Relaxed point defects in LuLaIr4 (F-43m)

Each is one defect in a periodic cell, named by the atoms that it adds and removes. Nearby atoms may have rearranged, and its site needn't be the most stable one. Unless it was free, the lattice is the bulk crystal's, which may come from another functional.

One La vacancy (Ir32La7Lu8), relaxed in r2SCAN:
47
Lattice="-7.5932 0 7.5932 0 -7.5932 7.5932 15.1864 15.1864 -15.1864" pbc="T T T"
Ir 10.452 10.452 -10.431
Ir 12.344 12.344 -10.436
Ir 12.345 8.545 -6.641
Ir 8.545 12.345 -6.641
La 9.491 9.491 -5.695
La 5.695 5.695 -5.604
Ir 10.452 4.755 -4.735
Ir 8.545 6.638 -4.749
Ir 6.638 8.545 -4.749
Ir 4.755 10.452 -4.735
Ir 2.845 2.845 -2.841
Ir 4.753 4.753 -2.84
Ir 6.636 6.636 -2.84
Ir 8.545 8.545 -2.841
La 5.695 1.989 -1.898
La 1.989 5.695 -1.898
La 9.401 5.695 -1.898
La 5.695 9.401 -1.898
Ir 8.545 2.845 -0.955
Ir 6.636 4.753 -0.957
Ir 4.753 6.636 -0.957
Ir 2.845 8.545 -0.955
Lu 0.299 0.299 0.299
Lu 3.497 3.497 0.299
Ir 4.755 0.938 0.938
Ir 0.938 4.755 0.938
Ir 6.638 2.845 0.952
Ir 2.845 6.638 0.952
La 5.695 5.695 1.808
Ir 2.845 -2.841 2.845
Ir -2.841 2.845 2.845
Ir 0.938 -0.958 2.858
Ir -0.958 0.938 2.858
Lu 3.497 0.299 3.497
Lu 0.299 3.497 3.497
Lu -0.015 -3.782 3.811
Lu -3.782 -0.015 3.811
Ir -0.954 -0.954 4.75
Ir 0.938 0.938 4.755
Ir 0.938 -4.735 6.635
Ir -0.954 -2.843 6.639
Ir -2.843 -0.954 6.639
Ir -4.735 0.938 6.635
Lu -3.782 -3.782 7.578
Lu -0.015 -0.015 7.578
Ir -0.958 -4.735 8.531
Ir -4.735 -0.958 8.531

One Lu vacancy (Ir32La8Lu7), relaxed in r2SCAN:
47
Lattice="-7.5932 0 7.5932 0 -7.5932 7.5932 15.1864 15.1864 -15.1864" pbc="T T T"
La 13.512 13.512 -13.512
Lu 15.096 11.39 -11.39
Lu 11.39 15.096 -11.39
Ir 10.449 10.449 -10.449
Ir 12.331 12.331 -10.449
La 13.512 9.267 -9.267
La 9.267 13.512 -9.267
Ir 10.458 8.563 -8.563
Ir 8.563 10.458 -8.563
Lu 11.39 11.39 -7.683
Lu 7.593 7.593 -7.593
Ir 10.458 6.623 -6.623
Ir 12.263 8.594 -6.592
Ir 6.623 10.458 -6.623
Ir 8.594 12.263 -6.592
La 5.697 5.697 -5.697
La 9.49 9.49 -5.697
Ir 10.449 4.738 -4.738
Ir 8.563 6.623 -4.728
Ir 6.623 8.563 -4.728
Ir 4.738 10.449 -4.738
Lu 7.683 3.797 -3.797
Lu 3.797 7.683 -3.797
Ir 2.86 2.86 -2.86
Ir 4.733 4.733 -2.86
Ir 6.592 6.592 -2.923
Ir 8.594 8.594 -2.923
La 5.697 1.896 -1.896
La 1.896 5.697 -1.896
Ir 2.923 1.001 -1.001
Ir 1.001 2.923 -1.001
Ir 6.592 4.67 -1.001
Ir 4.67 6.592 -1.001
Lu 3.797 3.797 0.09
Ir 2.923 -1.001 1.001
Ir 4.728 0.97 0.97
Ir -1.001 2.923 1.001
Ir 0.97 4.728 0.97
La 1.674 1.674 1.674
Ir 2.86 -2.86 2.86
Ir 1.001 -1.001 2.923
Ir -1.001 1.001 2.923
Ir -2.86 2.86 2.86
Ir -0.97 -0.97 4.728
Ir 0.97 0.97 4.728
Ir -0.97 -2.865 6.623
Ir -2.865 -0.97 6.623

One Ir vacancy (Ir31La8Lu8), relaxed in r2SCAN:
47
Lattice="-7.5932 0 7.5932 0 -7.5932 7.5932 15.1864 15.1864 -15.1864" pbc="T T T"
La 13.233 13.233 -13.178
La 13.233 9.602 -9.546
La 9.602 13.233 -9.546
Ir 10.442 8.56 -8.534
Ir 8.56 10.442 -8.534
Lu 7.617 7.617 -7.569
Ir 10.442 6.652 -6.627
Ir 12.353 8.539 -6.647
Ir 6.652 10.442 -6.627
Ir 8.539 12.353 -6.647
La 5.712 5.712 -5.661
La 9.495 9.495 -5.692
Ir 8.56 6.652 -4.745
Ir 6.652 8.56 -4.745
Lu 7.596 3.797 -3.796
Lu 3.797 7.596 -3.796
Ir 2.852 2.852 -2.839
Ir 4.758 4.758 -2.835
Ir 6.66 6.66 -2.816
Ir 8.539 8.539 -2.833
La 5.712 1.932 -1.881
La 1.932 5.712 -1.881
Ir 6.66 4.777 -0.934
Ir 4.777 6.66 -0.934
Lu 7.541 7.541 -0.053
Lu 3.797 3.797 0.002
Ir 4.778 0.919 0.919
Ir 0.919 4.778 0.919
La 1.828 1.828 1.828
Ir 0.939 -0.964 2.838
Ir -0.964 0.939 2.838
Ir 4.648 2.785 2.785
Ir 2.785 4.648 2.785
Ir 2.852 -2.839 2.852
Ir -2.839 2.852 2.852
Lu 0.119 -3.791 3.802
Lu -3.791 0.119 3.802
Ir 2.785 2.785 4.648
Ir -0.958 -0.958 4.791
Ir 0.919 0.919 4.778
Ir 0.939 -4.755 6.629
Ir -0.958 -2.802 6.635
Ir -2.802 -0.958 6.635
Ir -4.755 0.939 6.629
Lu -3.791 -3.791 7.712
Ir -0.964 -4.755 8.532
Ir -4.755 -0.964 8.532
